Relaxed point defects in CsTlHgF6 (P312)

Each is one defect in a periodic cell, named by the atoms that it adds and removes. Nearby atoms may have rearranged, and its site needn't be the most stable one. Unless it was free, the lattice is the bulk crystal's, which may come from another functional.

One F vacancy (Cs6F35Hg6Tl6, charge +1), loosely relaxed in r2SCAN:
53
Lattice="9.1026 5.2554 0 0 10.5108 0 0 0 12.5626" pbc="T T T"
F 3.975 7.401 1.746
F 0.74 5.404 1.751
F 1.16 2.128 1.85
F 1.104 8.776 1.991
F 3.782 10.501 1.956
F 6.812 5.16 2.052
F 7.04 12.541 2.064
F 4.152 3.476 2.193
F 7.412 8.346 2.152
Tl 0.205 3.698 2.906
Hg 5.84 6.904 2.986
Tl 2.985 8.816 3.069
Hg 9.062 12.401 3.144
Hg 3.043 12.253 3.245
Tl 6.028 3.499 3.308
F 1.983 7.261 4.227
F 4.882 8.505 4.173
F 8.443 10.387 4.221
F 1.587 3.141 4.439
F 2.352 10.408 4.422
F 5.393 5.227 4.48
F 4.943 12.569 4.509
F 7.846 13.839 4.473
Cs 2.985 5.247 6.345
Cs 6.076 10.476 6.328
Cs 0.1 10.433 6.418
F 6.794 5.138 8.146
F 7.362 8.456 8.126
F 3.695 10.394 8.137
F 1.115 2.072 8.163
F 4.28 3.273 8.192
F 0.684 5.149 8.197
F 4.139 7.308 8.187
F 1.29 8.443 8.16
F 7.203 12.556 8.158
Tl 0.002 3.477 9.413
Hg 0.023 6.978 9.447
Hg 6.085 6.98 9.375
Tl 3.051 8.743 9.424
Hg 3.047 12.24 9.401
Tl 6.099 13.985 9.376
F 5.463 5.142 10.632
F 4.86 8.519 10.616
F 2.361 10.412 10.648
F 4.991 12.572 10.623
F 7.867 13.748 10.635
F 1.776 3.217 10.654
F 1.961 7.329 10.68
F 7.977 7.35 10.663
F 8.408 10.389 10.66
Cs 3.113 5.201 12.412
Cs 9.07 5.278 12.455
Cs 6.062 10.51 12.508

One F vacancy (Cs6F35Hg6Tl6, charge -1), loosely relaxed in r2SCAN:
53
Lattice="9.1026 5.2554 0 0 10.5108 0 0 0 12.5626" pbc="T T T"
Cs 6.018 10.64 0.048
Cs 0.063 0.06 0.077
Cs 2.867 5.21 0.184
F 7.109 8.321 1.198
F 6.83 5.137 1.811
F 1.237 2.041 1.854
F 4.367 3.289 1.882
F 3.75 10.406 2.017
F 7.203 12.593 1.963
F 4.111 7.183 2.145
F 1.266 8.436 2.072
F 0.65 4.977 2.157
Hg 6.335 7.192 3.018
Tl 6.132 3.583 3.127
Hg 3.011 1.828 3.173
Hg 0.034 6.879 3.269
Tl 8.78 8.492 3.266
Tl 3.096 8.734 3.273
F 5.576 5.352 4.294
F 4.919 12.798 4.441
F 7.882 13.821 4.418
F 1.673 3.071 4.518
F 4.914 8.553 4.459
F 2.442 10.416 4.493
F 1.955 7.4 4.561
F 8.354 10.519 4.56
Cs 3.059 5.148 6.101
Cs 0.083 10.474 6.234
Cs 5.979 10.655 6.226
F 1.088 2.071 8.124
F 4.306 3.26 8.111
F 3.657 10.412 8.107
F 7.174 12.632 8.143
F 0.785 5.187 8.236
F 6.822 5.203 8.201
F 4.067 7.242 8.239
F 1.188 8.57 8.22
F 7.288 8.571 8.152
Hg 3.029 1.765 9.345
Tl 6.061 3.539 9.383
Hg 6.057 7.034 9.419
Tl 3.019 8.759 9.392
Tl 9.096 8.759 9.366
Hg 9.078 12.264 9.423
F 8.091 7.191 10.487
F 1.803 3.302 10.573
F 5.236 5.177 10.552
F 1.933 7.332 10.633
F 4.859 8.648 10.554
F 2.337 10.446 10.591
F 8.331 10.409 10.578
F 4.967 12.577 10.56
F 7.841 13.822 10.626

One Cs vacancy (Cs5F36Hg6Tl6, charge -1), relaxed in r2SCAN:
53
Lattice="9.1026 5.2554 0 0 10.5108 0 0 0 12.5626" pbc="T T T"
Cs 3.033 5.256 0.019
F 1.118 2.168 1.947
F 0.697 5.2 1.941
F 4.16 7.308 1.948
F 4.25 3.267 1.958
F 6.699 5.137 1.987
F 1.33 8.458 1.955
F 7.239 8.695 2.076
F 3.915 10.405 2.076
F 7.062 12.443 2.07
Tl 0.008 3.543 3.19
Tl 6.033 3.485 3.208
Hg 6.113 6.986 3.167
Hg 0.001 7.057 3.157
Tl 3.072 8.735 3.199
Hg 2.993 12.235 3.156
F 1.783 3.261 4.432
F 5.38 5.167 4.441
F 1.939 7.334 4.435
F 8.023 7.365 4.441
F 2.367 10.398 4.44
F 4.833 8.439 4.464
F 8.492 10.473 4.455
F 4.891 12.614 4.458
F 7.819 13.756 4.456
Cs 0 0.001 6.279
Cs 3.028 5.249 6.296
Cs 6.078 10.51 6.251
F 1.091 2.112 8.111
F 4.268 3.179 8.099
F 6.729 5.141 8.103
F 0.623 5.218 8.101
F 4.213 7.348 8.094
F 1.281 8.511 8.105
F 7.325 8.518 8.115
F 3.722 10.414 8.105
F 7.16 12.586 8.111
Tl 3.074 8.734 9.344
Hg 6.111 6.98 9.392
Tl 9.101 8.798 9.36
Hg 2.996 12.232 9.392
Hg 9.102 12.311 9.388
Tl 6.034 13.991 9.352
F 1.861 3.424 10.487
F 5.198 5.15 10.48
F 2.048 7.17 10.466
F 7.989 7.415 10.59
F 4.851 8.517 10.601
F 2.424 10.383 10.575
F 8.406 10.458 10.606
F 4.953 12.565 10.61
F 7.798 13.742 10.572
Cs 6.071 10.508 12.534

One Hg vacancy (Cs6F36Hg5Tl6, charge -2), loosely relaxed in r2SCAN:
53
Lattice="9.1026 5.2554 0 0 10.5108 0 0 0 12.5626" pbc="T T T"
Cs 2.957 5.177 0.156
Cs 0.094 10.493 0.154
Cs 6.049 10.604 0.151
F 0.853 2.248 1.632
F 4.52 3.423 1.693
F 3.73 10.12 1.656
F 0.607 5.211 1.837
F 1.249 8.448 1.842
F 7.21 12.626 1.857
F 6.9 5.173 2.017
F 4.066 7.191 2.016
F 7.236 8.628 1.993
Tl 0.055 3.474 3.126
Hg 6.067 7.01 3.136
Tl 3.032 8.819 3.135
Tl 6.007 3.475 3.156
Hg 9.097 12.266 3.152
F 1.994 7.207 4.278
F 8.264 10.429 4.265
F 7.928 13.887 4.289
F 5.451 5.209 4.448
F 7.958 7.366 4.424
F 4.814 8.465 4.433
F 1.541 3.426 4.592
F 2.324 10.141 4.587
F 5.213 12.747 4.641
Cs 0.022 0.092 6.131
Cs 3.1 5.182 6.129
Cs 5.978 10.494 6.13
F 0.729 5.163 8.201
F 6.81 5.174 8.225
F 4.112 7.279 8.226
F 1.229 8.566 8.209
F 7.288 8.553 8.209
F 7.137 12.545 8.214
F 1.049 1.998 8.254
F 4.246 3.341 8.258
F 3.805 10.417 8.252
Hg 0.001 7.007 9.402
Hg 6.069 7.007 9.442
Tl 3.035 8.749 9.422
Tl 9.093 8.761 9.414
Hg 3.034 12.261 9.419
Tl 6.077 14.018 9.426
F 1.827 3.349 10.575
F 5.331 5.164 10.635
F 1.959 7.281 10.623
F 8.032 7.296 10.636
F 4.845 8.573 10.629
F 2.261 10.419 10.586
F 8.364 10.429 10.616
F 5.017 12.513 10.59
F 7.89 13.822 10.621

One Tl vacancy (Cs6F36Hg6Tl5, charge -3), relaxed in r2SCAN:
53
Lattice="9.1026 5.2554 0 0 10.5108 0 0 0 12.5626" pbc="T T T"
Cs 0.041 0.367 0.295
Cs 2.706 5.102 0.297
Cs 6.368 10.302 0.298
F 7.168 7.73 1.248
F 1.846 2.353 1.253
F 0.083 5.692 1.251
F 4.229 7.299 1.788
F 1.174 8.468 1.797
F 3.699 10.523 1.782
F 4.281 3.573 2.177
F 7.067 5.032 2.207
F 6.907 12.417 2.189
Tl 3.04 8.758 2.885
Hg 2.819 1.88 3.134
Hg 0.004 6.748 3.141
Hg 6.304 7.144 3.142
Tl 6.075 3.508 3.392
F 2.213 7.148 4.084
F 4.855 8.861 4.071
F 2.083 10.278 4.098
F 5.385 5.266 4.48
F 4.88 12.56 4.492
F 7.931 13.712 4.495
F 1.918 2.49 5.011
F 7.238 7.591 5.041
F 9.027 10.949 5.03
Cs 2.735 5.041 5.984
Cs 9.077 5.621 5.977
Cs 6.4 10.364 5.985
F 1.079 2.029 8.241
F 0.742 5.181 8.244
F 1.198 8.634 8.237
F 7.287 8.569 8.244
F 3.841 10.417 8.239
F 4.231 3.371 8.268
F 6.862 5.161 8.261
F 4.051 7.211 8.25
F 7.097 12.479 8.276
Tl 0.002 3.506 9.422
Tl 6.068 3.504 9.439
Hg 0 7.041 9.42
Hg 6.043 6.992 9.415
Tl 3.034 8.759 9.399
Hg 3.059 12.249 9.421
F 1.823 3.312 10.598
F 5.263 5.16 10.601
F 1.995 7.245 10.579
F 8.024 7.281 10.595
F 4.879 8.636 10.561
F 2.23 10.416 10.572
F 8.375 10.433 10.606
F 5.038 12.488 10.602
F 7.917 13.907 10.589

One interstitial F atom (Cs6F37Hg6Tl6, charge +1), loosely relaxed in r2SCAN:
55
Lattice="9.1026 5.2554 0 0 10.5108 0 0 0 12.5626" pbc="T T T"
F 1.369 8.382 1.734
F 7.189 12.777 1.694
F 4.25 3.292 1.823
F 0.52 5.131 1.763
F 3.797 10.343 1.874
F 0.899 1.92 2.098
F 4.159 7.111 2.127
F 6.936 5.26 2.151
F 7.259 8.528 2.245
Hg 3.019 12.201 3.025
Hg 9.071 12.281 2.957
Tl 6.009 3.506 3.065
Tl 3.048 8.713 3.104
Tl 0.086 3.569 3.223
Hg 6.097 6.997 3.407
F 2.02 3.469 4.148
F 2.247 10.39 4.241
F 4.942 12.525 4.234
F 1.809 7.421 4.333
F 7.703 13.504 4.327
F 4.799 8.545 4.445
F 8.574 10.495 4.411
F 5.46 5.123 4.476
F 8.054 7.56 4.819
Cs 2.931 5.39 6.238
Cs 6.133 10.637 6.195
Cs 9.051 15.18 6.187
F 0.05 2.373 6.333
F 1.145 2.176 7.796
F 4.23 3.324 8.115
F 0.589 5.205 8.128
F 3.683 10.434 8.084
F 6.793 5.142 8.222
F 4.066 7.279 8.246
F 1.281 8.39 8.188
F 7.229 12.637 8.157
F 7.078 8.67 8.254
Hg 2.97 1.78 9.177
Tl 8.962 8.809 9.258
Hg 6.017 6.961 9.419
Tl 3.037 8.798 9.406
Tl 6.035 13.975 9.377
Hg 0 7.026 9.512
F 1.752 3.299 10.306
F 8.146 7.166 10.373
F 2.139 10.546 10.384
F 4.863 12.427 10.42
F 5.302 5.108 10.605
F 4.828 8.587 10.611
F 8.441 10.402 10.662
F 1.895 7.502 10.753
F 7.69 13.636 10.752
Cs 2.933 5.319 12.511
Cs 6.14 10.577 12.541
Cs 9.057 15.648 12.531

One interstitial F atom (Cs6F37Hg6Tl6, charge -1), relaxed in r2SCAN:
55
Lattice="9.1026 5.2554 0 0 10.5108 0 0 0 12.5626" pbc="T T T"
Cs 3.241 5.199 0.135
Cs 6.12 10.601 0.084
Cs 8.824 5.214 0.27
F 5.964 5.171 1.437
F 7.424 12.856 1.735
F 4.44 2.989 1.808
F 4.247 7.449 1.816
F 1.361 8.469 1.861
F 7.454 8.499 1.872
F 3.791 10.431 1.876
F 1.126 2.028 2.047
F 0.803 5.124 2.004
Tl 6.201 3.633 3.053
Hg 6.173 6.913 3.066
Hg 0.077 7.037 3.143
Tl 3.133 8.768 3.119
Tl 0.039 3.484 3.246
F 7.825 5.216 3.249
Hg 3.144 12.278 3.188
F 5.132 5.148 4.237
F 4.935 8.516 4.304
F 5.096 12.65 4.297
F 2.024 7.388 4.405
F 2.426 10.418 4.383
F 1.798 3.145 4.505
F 8.677 10.479 4.484
F 7.701 13.333 4.517
F 7.812 7.723 4.608
Cs 8.995 5.23 6.046
Cs 6.212 10.54 6.147
Cs 3.001 5.266 6.261
F 1.055 2.018 8.222
F 4.28 3.254 8.176
F 0.698 5.157 8.197
F 6.776 5.157 8.159
F 4.13 7.303 8.233
F 1.265 8.553 8.207
F 7.303 8.576 8.245
F 3.818 10.418 8.23
F 7.19 12.531 8.219
Tl 0.018 3.498 9.443
Hg 0.043 7.013 9.441
Hg 6.095 7.013 9.422
Tl 3.056 8.768 9.447
Hg 3.03 12.239 9.416
Tl 6.081 14 9.384
F 1.86 3.335 10.596
F 5.372 5.166 10.584
F 2.014 7.249 10.624
F 4.871 8.584 10.649
F 2.288 10.416 10.649
F 4.998 12.567 10.625
F 7.867 13.799 10.625
F 8.037 7.311 10.673
F 8.411 10.426 10.652

One interstitial Cs atom (Cs7F36Hg6Tl6, charge +1), relaxed in r2SCAN:
55
Lattice="9.1026 5.2554 0 0 10.5108 0 0 0 12.5626" pbc="T T T"
Cs 3.04 5.745 0
F 0.658 5.046 1.767
F 1.366 8.559 1.77
F 7.072 12.668 1.768
F 6.468 5.185 1.868
F 4.289 7.565 1.873
F 7.445 8.264 1.872
F 1.154 1.882 2.219
F 4.085 3.316 2.217
F 3.865 10.568 2.222
Hg 9.1 12.261 2.86
Tl 0.021 3.482 3.179
Tl 6.038 3.496 3.176
Tl 3.043 8.785 3.179
Hg 6.068 7.006 3.26
Hg 3.033 1.752 3.682
F 1.925 7.187 4.126
F 8.296 10.502 4.128
F 7.977 13.836 4.127
F 1.745 3.417 4.519
F 5.536 5.143 4.518
F 7.951 7.471 4.517
F 4.723 8.398 4.519
F 2.243 10.311 4.524
F 5.12 12.548 4.52
Cs 3.038 5.514 6.277
Cs 6.291 10.376 6.276
Cs 8.876 15.633 6.275
F 0.948 2.039 8.023
F 4.329 3.407 8.026
F 0.543 5.143 8.038
F 1.341 8.398 8.038
F 3.82 10.305 8.022
F 7.221 12.717 8.04
F 6.87 5.241 8.42
F 4.143 7.19 8.423
F 7.194 8.574 8.416
Hg 3.032 12.257 8.866
Hg 0 7.003 9.299
Tl 0.029 3.492 9.372
Tl 3.024 8.783 9.374
Tl 6.049 13.986 9.374
Hg 6.069 7.004 9.688
F 1.982 3.309 10.33
F 2.202 10.564 10.331
F 4.912 12.383 10.329
F 1.782 7.563 10.685
F 8.697 10.434 10.682
F 7.728 13.521 10.684
F 5.414 5.042 10.784
F 8.093 7.416 10.784
F 4.702 8.558 10.78
Cs 8.67 5.007 12.556
Cs 6.497 10.257 12.559
Cs 3.033 12.259 12.558

One interstitial Hg atom (Cs6F36Hg7Tl6, charge +2), relaxed in r2SCAN:
55
Lattice="9.1026 5.2554 0 0 10.5108 0 0 0 12.5626" pbc="T T T"
Hg 6.068 14.013 -0.001
F 4.488 3.232 1.707
F 6.62 5.015 1.709
F 7.1 12.79 1.704
F 1.224 2.225 1.759
F 0.497 5.199 1.755
F 7.395 8.331 1.757
F 4.157 7.327 1.89
F 1.238 8.512 1.883
F 3.725 10.444 1.889
Tl 0.004 3.504 3.043
Hg 0.041 6.986 3.078
Hg 6.074 7.055 3.09
Tl 3.038 8.759 3.131
Hg 3 12.241 3.084
Tl 6.07 3.51 3.276
F 1.857 3.387 4.182
F 8.071 7.232 4.202
F 8.28 10.425 4.181
F 5.429 5.237 4.348
F 1.986 7.268 4.308
F 4.849 8.587 4.317
F 2.282 10.415 4.315
F 4.896 12.597 4.343
F 7.892 13.705 4.335
Cs 0.021 0.012 6.273
Cs 3.018 5.269 6.275
Cs 6.073 10.488 6.274
F 1.056 2.011 8.235
F 4.26 3.183 8.204
F 0.765 5.161 8.228
F 6.705 5.232 8.209
F 7.291 8.584 8.231
F 7.258 12.606 8.2
F 1.196 8.636 8.346
F 3.851 10.418 8.349
F 4.071 7.221 8.355
Tl 6.073 14.012 9.28
Tl 0.003 3.505 9.406
Hg 0.047 6.992 9.456
Hg 6.068 7.051 9.466
Tl 3.039 8.76 9.504
Hg 3.001 12.236 9.459
F 1.81 3.263 10.637
F 8.418 10.448 10.64
F 7.987 7.333 10.655
F 1.813 7.492 10.792
F 4.749 8.334 10.797
F 2.555 10.456 10.795
F 7.652 13.733 10.849
F 5.528 5.008 10.855
F 5.042 12.784 10.851
Cs 0.266 0.154 12.552
Cs 2.772 5.413 12.555
Cs 6.076 10.199 12.555

One interstitial Tl atom (Cs6F36Hg6Tl7, charge +3), relaxed in r2SCAN:
55
Lattice="9.1026 5.2554 0 0 10.5108 0 0 0 12.5626" pbc="T T T"
F 4.528 3.29 1.553
F 6.657 4.952 1.551
F 7.034 12.787 1.553
F 1.325 2.362 1.664
F 0.322 5.216 1.656
F 7.459 8.18 1.666
F 1.225 8.503 1.936
F 4.168 7.311 1.95
F 3.74 10.457 1.956
Tl 0.006 3.506 2.976
Hg 2.945 1.715 3.106
Hg 0.076 6.945 3.093
Hg 6.087 7.113 3.114
Tl 6.073 3.506 3.243
Tl 3.036 8.757 3.172
F 1.849 3.405 4.142
F 8.269 10.407 4.141
F 8.095 7.229 4.156
F 7.904 13.726 4.248
F 5.424 5.234 4.265
F 2.002 7.24 4.325
F 4.853 8.618 4.346
F 2.231 10.406 4.327
F 4.909 12.579 4.255
Cs 0 0.003 6.273
Cs 3.037 5.261 6.273
Cs 6.074 10.509 6.276
F 1.026 1.983 8.222
F 0.792 5.154 8.203
F 7.286 8.619 8.207
F 4.248 3.199 8.285
F 6.719 5.231 8.281
F 7.249 12.59 8.283
F 4.049 7.219 8.402
F 1.202 8.663 8.399
F 3.871 10.406 8.406
Tl 6.07 14.013 9.302
Tl 0.006 3.509 9.376
Hg 0.099 6.976 9.437
Hg 6.059 7.108 9.44
Hg 2.956 12.198 9.444
Tl 3.04 8.759 9.575
F 1.828 3.261 10.596
F 7.98 7.319 10.604
F 8.418 10.464 10.599
F 1.71 7.626 10.887
F 4.683 8.172 10.89
F 2.717 10.473 10.891
F 5.497 4.955 10.99
F 5.107 12.788 10.995
F 7.616 13.791 10.988
Tl 6.073 3.506 12.553
Cs 2.637 5.496 12.558
Cs 6.074 10.043 12.553
Cs 0.407 10.744 12.552

One interstitial Tl atom (Cs6F36Hg6Tl7, charge +1), loosely relaxed in r2SCAN:
55
Lattice="9.1026 5.2554 0 0 10.5108 0 0 0 12.5626" pbc="T T T"
F 0.676 5.118 1.798
F 6.589 5.166 1.803
F 4.211 7.47 1.804
F 7.408 8.38 1.805
F 1.307 8.5 1.784
F 7.143 12.631 1.791
F 1.196 1.994 2.011
F 4.164 3.217 2.004
F 3.709 10.55 1.994
Hg 0.002 7.004 3
Tl 0.017 3.494 3.1
Tl 6.054 3.498 3.094
Hg 6.07 7.009 3.123
Tl 3.032 8.771 3.094
Hg 3.034 12.261 3.518
F 1.949 7.264 4.229
F 8.363 10.447 4.229
F 7.911 13.83 4.215
F 5.35 5.164 4.308
F 8.029 7.304 4.31
F 4.83 8.562 4.303
F 1.73 3.345 4.462
F 2.301 10.331 4.454
F 5.069 12.598 4.456
Cs 3.039 5.375 6.275
Cs 6.174 10.442 6.274
Cs 8.995 15.701 6.276
F 0.996 2.073 8.099
F 4.334 3.345 8.1
F 3.77 10.332 8.106
F 0.725 5.152 8.246
F 1.239 8.552 8.247
F 6.808 5.183 8.311
F 4.123 7.266 8.325
F 7.274 8.544 8.314
F 7.131 12.546 8.252
Hg 3.03 12.258 9.039
Hg 9.101 12.256 9.421
Tl 0.012 3.489 9.455
Hg 6.072 7 9.546
Tl 3.034 8.77 9.461
Tl 6.052 14.003 9.455
F 1.9 3.217 10.543
F 2.328 10.545 10.551
F 4.853 12.529 10.56
F 1.853 7.468 10.743
F 8.577 10.415 10.743
F 7.774 13.641 10.735
F 5.427 5.124 10.766
F 8.033 7.367 10.759
F 4.767 8.505 10.765
Tl 3.017 1.758 12.558
Cs 3.042 5.567 12.553
Cs 6.335 10.35 12.557
Cs 8.832 15.601 12.559

Cs in place of one Hg atom (Cs7F36Hg5Tl6, charge -1), loosely relaxed in r2SCAN:
54
Lattice="9.1026 5.2554 0 0 10.5108 0 0 0 12.5626" pbc="T T T"
Cs 2.957 5.238 0.025
Cs 0.047 10.451 0.025
Cs 6.088 10.582 0.025
F 0.642 2.231 1.7
F 4.643 3.579 1.699
F 3.815 9.958 1.709
F 0.613 5.187 1.822
F 1.269 8.44 1.818
F 7.221 12.641 1.818
F 7.054 5.281 2.031
F 4.075 7.009 2.036
F 7.063 8.724 2.031
Cs 3.03 1.759 3.142
Tl 6.21 3.585 3.134
Tl 3.032 8.592 3.138
Tl 8.954 8.839 3.136
Hg 9.1 12.26 3.106
Hg 6.065 7.005 3.18
F 8.099 10.533 4.238
F 8.101 13.986 4.24
F 1.985 7.018 4.253
F 5.449 5.182 4.458
F 7.952 7.379 4.457
F 4.794 8.445 4.462
F 1.419 3.592 4.573
F 2.241 9.957 4.564
F 5.428 12.733 4.567
Cs 3.106 5.244 6.255
Cs 9.075 5.321 6.256
Cs 6.017 10.453 6.254
F 1.086 2.047 8.207
F 4.264 3.283 8.203
F 0.736 5.161 8.213
F 6.764 5.167 8.202
F 4.126 7.32 8.207
F 7.307 8.528 8.201
F 1.224 8.564 8.216
F 3.745 10.425 8.207
F 7.136 12.544 8.215
Hg 3.033 1.75 9.416
Tl -0.001 3.498 9.415
Tl 6.061 3.501 9.416
Hg 6.067 7.005 9.438
Tl 3.032 8.762 9.419
Hg 9.101 12.259 9.399
F 1.801 3.287 10.621
F 5.327 5.164 10.622
F 1.943 7.317 10.63
F 8.032 7.289 10.624
F 4.84 8.568 10.621
F 2.319 10.428 10.626
F 8.395 10.422 10.624
F 4.981 12.559 10.625
F 7.862 13.792 10.622

Cs in place of one Tl atom (Cs7F36Hg6Tl5, charge -2), relaxed in r2SCAN:
54
Lattice="9.1026 5.2554 0 0 10.5108 0 0 0 12.5626" pbc="T T T"
Cs 3.053 5.208 0.099
Cs 9.08 5.269 0.095
Cs 6.073 10.535 0.087
F 1.63 1.876 1.431
F 6.822 8.158 1.427
F 0.683 5.773 1.518
F 4.351 3.197 1.728
F 6.705 5.118 1.748
F 7.183 12.607 1.778
F 3.929 7.183 2.084
F 1.199 8.786 2.117
F 3.927 10.343 2.06
Tl 6.069 13.994 3.01
Hg 3.03 1.756 3.122
Hg 6.049 6.986 3.119
Cs 9.07 8.765 3.142
Hg 0.01 7.027 3.182
Tl 3.042 8.772 3.271
F 5.128 5.067 4.166
F 5.147 12.422 4.192
F 7.875 14.012 4.217
F 4.8 8.513 4.503
F 2.418 10.418 4.528
F 1.947 7.419 4.553
F 2.252 2.933 4.802
F 7.461 7.04 4.797
F 8.498 11.016 4.869
Cs 3.008 5.274 6.187
Cs 0.044 10.511 6.188
Cs 6.056 10.494 6.196
F 1.052 2.003 8.247
F 4.26 3.317 8.229
F 6.823 5.159 8.231
F 4.111 7.285 8.23
F 1.216 8.564 8.243
F 7.28 8.598 8.243
F 3.765 10.427 8.228
F 7.132 12.531 8.239
F 0.777 5.165 8.254
Hg 3.027 1.755 9.421
Tl 0 3.503 9.421
Hg 0.001 6.997 9.43
Hg 6.077 7.01 9.416
Tl 3.035 8.756 9.42
Tl 6.07 14.013 9.424
F 1.827 3.345 10.592
F 5.329 5.174 10.604
F 1.978 7.274 10.614
F 8.054 7.254 10.591
F 4.852 8.581 10.604
F 2.292 10.417 10.615
F 8.33 10.416 10.601
F 4.991 12.541 10.609
F 7.883 13.818 10.616

Hg in place of one Cs atom (Cs5F36Hg7Tl6, charge +1), relaxed in r2SCAN:
54
Lattice="9.1026 5.2554 0 0 10.5108 0 0 0 12.5626" pbc="T T T"
Cs 6 10.449 0.014
Cs 2.968 5.317 0.059
F 6.959 5.164 1.615
F 7.348 8.359 1.731
F 7.22 12.656 1.677
F 1.112 2.048 1.833
F 4.344 3.301 1.784
F 0.633 5.142 1.773
F 1.3 8.47 1.853
F 4.158 7.337 1.965
F 3.902 10.405 2.061
Tl 0.001 3.473 3.013
Hg 0.021 6.992 3.019
Tl 6.11 13.957 2.986
Hg 3.024 1.77 3.057
Hg 6.048 7.127 3.157
Tl 2.981 8.779 3.183
F 5.435 5.161 4.115
F 8.287 10.409 4.151
F 7.859 13.809 4.226
F 1.771 3.305 4.276
F 7.978 7.341 4.299
F 2.267 10.474 4.342
F 4.977 12.598 4.276
F 1.882 7.326 4.39
F 4.729 8.522 4.476
Cs 3.031 5.224 6.204
Cs 9.085 5.248 6.231
Cs 6.061 10.549 6.257
F 6.627 5.214 8.233
F 3.908 7.319 8.214
F 0.746 5.058 8.257
F 7.342 8.511 8.308
F 1.081 8.595 8.325
F 3.799 10.429 8.333
F 1.059 1.892 8.352
F 4.246 3.35 8.356
F 7.183 12.552 8.423
Hg 5.915 7.054 9.309
Tl 0.043 3.4 9.5
Tl 6.069 3.55 9.51
Hg 0.033 6.917 9.489
Tl 2.917 8.801 9.485
Hg 3.073 12.249 9.566
F 4.78 8.436 10.638
F 8.371 10.33 10.649
F 1.809 3.286 10.731
F 8.01 7.045 10.738
F 1.905 7.268 10.683
F 7.937 14.199 10.73
F 2.359 10.438 10.76
F 5.057 12.671 10.779
F 5.635 5.249 10.927
Hg 7.686 5.423 12.202

Hg in place of one Tl atom (Cs6F36Hg7Tl5, charge -1), relaxed in r2SCAN:
54
Lattice="9.1026 5.2554 0 0 10.5108 0 0 0 12.5626" pbc="T T T"
Cs 0.013 0.04 0.08
Cs 2.995 5.241 0.082
Cs 6.097 10.478 0.079
F 1.221 2.047 1.794
F 4.306 3.204 1.774
F 6.706 5.173 1.777
F 0.645 5.291 1.788
F 7.232 8.429 1.793
F 7.2 12.63 1.774
F 4.068 7.287 2.025
F 1.243 8.606 2.03
F 3.791 10.389 2.028
Tl 6.068 14.012 3.01
Hg 2.999 1.769 3.143
Hg 0.002 3.504 3.14
Hg -0.001 6.968 3.138
Hg 6.105 7.025 3.138
Tl 3.036 8.755 3.271
F 5.301 5.134 4.247
F 5.032 12.551 4.261
F 7.861 13.859 4.251
F 1.875 3.174 4.488
F 7.881 7.305 4.489
F 1.903 7.367 4.502
F 4.8 8.464 4.506
F 2.409 10.427 4.509
F 8.452 10.543 4.485
Cs 3.009 5.224 6.204
Cs 9.094 5.297 6.201
Cs 6.108 10.5 6.201
F 4.146 7.31 8.113
F 1.225 8.518 8.111
F 3.732 10.443 8.109
F 1.075 2.017 8.241
F 0.746 5.172 8.238
F 7.282 8.566 8.239
F 4.286 3.315 8.286
F 6.799 5.136 8.285
F 7.116 12.557 8.288
Tl 3.035 8.759 9.308
Tl 0.001 3.501 9.422
Hg 0.001 7.022 9.421
Hg 6.054 6.998 9.423
Hg 3.051 12.253 9.423
Tl 6.069 14.012 9.537
F 1.824 3.316 10.605
F 1.986 7.308 10.56
F 8.031 7.277 10.607
F 4.82 8.581 10.557
F 2.304 10.396 10.559
F 8.356 10.431 10.605
F 5.369 5.19 10.731
F 4.96 12.565 10.737
F 7.882 13.779 10.727

Tl in place of one Hg atom (Cs6F36Hg5Tl7, charge +1), loosely relaxed in r2SCAN:
54
Lattice="9.1026 5.2554 0 0 10.5108 0 0 0 12.5626" pbc="T T T"
F 6.719 5.149 1.86
F 4.128 7.373 1.857
F 7.351 8.501 1.862
F 1.207 2.023 1.971
F 4.182 3.187 1.964
F 0.777 5.15 2.001
F 1.206 8.604 1.995
F 3.704 10.543 1.964
F 7.102 12.51 1.996
Tl 6.086 3.515 3.134
Hg 6.063 7.009 3.092
Tl 3.026 8.735 3.132
Tl 9.082 8.766 3.141
Tl 3.033 12.26 3.129
Hg 9.096 12.258 3.189
F 1.889 3.19 4.298
F 5.278 5.152 4.273
F 8.059 7.258 4.283
F 4.848 8.619 4.271
F 2.356 10.548 4.295
F 4.856 12.533 4.295
F 1.935 7.373 4.418
F 8.449 10.398 4.422
F 7.813 13.755 4.417
Cs 3.031 5.29 6.365
Cs 6.097 10.494 6.365
Cs 9.071 15.746 6.365
F 1.106 2.086 8.16
F 4.285 3.251 8.162
F 0.666 5.159 8.155
F 6.727 5.166 8.179
F 4.145 7.356 8.176
F 1.263 8.506 8.155
F 7.328 8.496 8.177
F 3.706 10.424 8.16
F 7.169 12.609 8.155
Hg 3.032 1.75 9.42
Tl 0.007 3.497 9.417
Tl 6.057 3.496 9.421
Hg 6.067 7.005 9.438
Tl 3.031 8.768 9.418
Hg 9.101 12.262 9.4
F 1.778 3.252 10.675
F 5.402 5.16 10.684
F 1.922 7.353 10.66
F 7.999 7.355 10.684
F 4.8 8.505 10.681
F 2.359 10.426 10.678
F 8.439 10.425 10.658
F 4.96 12.597 10.679
F 7.839 13.751 10.662
Cs 9.068 5.239 12.474
Cs 3.033 5.29 12.473
Cs 6.097 10.488 12.472
